Relaxed surfaces of Sm3Pt7Sb4 (C2/m)

Miller indices refer to the conventional cell with roughly a = 16.4 Å, b = 4.3 Å, c = 10.3 Å, beta = 128.8°. A slab's termination, or an adsorbate's site, needn't be the most stable one. Unless it was free, the lattice is the bulk crystal's, which may come from another functional.

A (100) slab (14 Pt, 8 Sb and 6 Sm atoms), relaxed in RPBE:
28
Lattice="4.3251 0 0 0 10.652 0 0 0 26.4708" pbc="T T F"
Sb 0 6.87 7.357
Sm 0 10.222 7.868
Sb 2.163 2.367 8.068
Pt 0 4.381 8.248
Pt 2.163 8.129 8.452
Pt 0 1.907 9.64
Sm 2.163 5.443 9.892
Pt 2.163 10.616 9.905
Pt 0 8.544 10.187
Pt 2.163 2.361 11.492
Sb 2.163 8.22 11.811
Sm 0 0.158 12.176
Sb 0 3.769 12.225
Pt 0 6.399 12.285
Sb 2.163 1.681 14.246
Pt 2.163 9.703 14.186
Sm 2.163 5.292 14.294
Sb 0 7.882 14.659
Pt 0 3.089 14.979
Pt 2.163 7.558 16.284
Sm 0 0.007 16.579
Pt 0 5.486 16.566
Pt 2.163 3.543 16.831
Pt 0 7.973 18.019
Pt 2.163 1.069 18.223
Sb 0 3.083 18.403
Sm 2.163 5.88 18.602
Sb 2.163 9.232 19.114

A (100) slab with N added as an adsorbate (1 N, 28 Pt, 16 Sb and 12 Sm atoms), relaxed in RPBE with the first 38 atoms held:
57
Lattice="8.6502 0 0 0 10.652 0 0 0 26.4708" pbc="T T F"
Sb 0 6.87 6.107
Sb 4.325 6.87 6.107
Sm 0 10.222 6.618
Sm 4.325 10.222 6.618
Sb 2.163 2.367 6.818
Sb 6.488 2.367 6.818
Pt 0 4.381 6.998
Pt 4.325 4.381 6.998
Pt 2.163 8.129 7.202
Pt 6.488 8.129 7.202
Pt 0 1.907 8.39
Pt 4.325 1.907 8.39
Sm 2.163 5.443 8.642
Sm 6.488 5.443 8.642
Pt 2.163 10.616 8.655
Pt 6.488 10.616 8.655
Pt 0 8.544 8.937
Pt 4.325 8.544 8.937
Pt 2.163 2.361 10.242
Pt 6.488 2.361 10.242
Sb 2.163 8.22 10.561
Sb 6.488 8.22 10.561
Sm 0 0.158 10.926
Sm 4.325 0.158 10.926
Sb 0 3.769 10.975
Sb 4.325 3.769 10.975
Pt 0 6.399 11.035
Pt 4.325 6.399 11.035
Pt 2.163 9.703 12.936
Pt 6.488 9.703 12.936
Sb 2.163 1.681 12.996
Sb 6.488 1.681 12.996
Sm 2.163 5.292 13.044
Sm 6.488 5.292 13.044
Sb 0 7.882 13.409
Sb 4.325 7.882 13.409
Pt 0 3.089 13.729
Pt 4.325 3.089 13.729
Pt 2.151 7.508 15.033
Pt 6.5 7.508 15.033
Pt 4.325 5.522 15.177
Sm 4.325 0.051 15.311
Sm 0 10.639 15.312
Pt 0 5.511 15.365
Pt 2.205 3.571 15.584
Pt 6.445 3.571 15.584
Pt 4.325 8.086 16.682
Pt 0 8.016 16.757
Pt 2.12 1.081 16.936
Pt 6.529 1.081 16.936
Sb 0 3.221 17.099
Sb 4.325 3.113 17.188
Sm 2.366 5.842 17.529
Sm 6.284 5.842 17.529
Sb 2.155 9.258 17.845
Sb 6.495 9.258 17.845
N 4.325 4.903 18.27
